Relaxed point defects in HgZn3O4 (Pmn21)

Each is one defect in a periodic cell, named by the atoms that it adds and removes. Nearby atoms may have rearranged, and its site needn't be the most stable one. Unless it was free, the lattice is the bulk crystal's, which may come from another functional.

One O vacancy (Hg8O31Zn24), relaxed in r2SCAN:
63
Lattice="-6.6775 -5.7771 5.4115 6.6775 5.7771 5.4115 -26.7099 -11.5541 0" pbc="T T T"
O -23.374 -10.384 1.967
O -18.562 -7.779 1.955
O -10.033 -4.729 1.984
O -5.156 -2.018 1.979
O -13.357 -4.845 2.305
O 0.06 0.95 2.3
Hg -3.293 -0.877 2.589
Zn -26.686 -12.579 2.692
Zn -21.703 -9.566 2.682
Hg -16.677 -6.778 2.678
Zn -11.65 -3.859 2.672
Zn -8.394 -3.917 2.683
Zn -13.275 -6.753 2.759
Zn 1.717 1.891 2.766
O -21.871 -9.54 4.646
O -18.188 -9.537 4.644
O -11.526 -3.734 4.638
O -26.706 -12.737 4.662
O -20.029 -6.985 4.661
O -13.353 -6.961 4.706
O -8.49 -3.738 4.65
O -4.853 -3.744 4.691
O -6.644 -1.169 4.686
O 1.817 2.009 4.702
O -10.036 -6.686 4.949
O -3.302 -0.883 4.901
O -23.345 -12.468 5.049
O -16.683 -6.685 4.981
Zn -4.929 -1.887 5.201
Zn -21.758 -7.691 5.332
Zn -10.015 -4.78 5.33
Zn -28.383 -13.476 5.426
Zn -25.031 -13.489 5.404
Zn -23.36 -10.527 5.45
Hg -20.037 -10.548 5.428
Zn -18.343 -7.716 5.387
Zn -15.035 -7.72 5.412
Zn -11.652 -7.7 5.416
Hg -6.702 -4.864 5.398
Zn -16.681 -4.76 5.404
Hg -13.339 -4.798 5.426
Zn -8.316 -1.943 5.412
Zn -3.328 1.031 5.44
Hg -0.029 0.94 5.461
O -21.514 -7.787 7.316
O -9.991 -4.505 7.324
O -28.384 -13.514 7.388
O -23.363 -10.375 7.414
O -18.492 -7.801 7.353
O -14.871 -7.843 7.373
O -8.045 -1.993 7.375
O -13.369 -4.859 7.721
O 0.003 0.903 7.739
Hg -3.961 -1.311 7.833
Zn -26.815 -12.599 8.102
Zn -21.692 -9.578 8.115
Zn -13.371 -6.806 8.107
Zn -11.69 -3.829 8.096
Zn -8.307 -3.817 8.104
Zn 1.661 1.931 8.116
Hg -16.669 -6.755 8.165
O -21.858 -9.515 10.078
O -8.5 -3.752 10.058
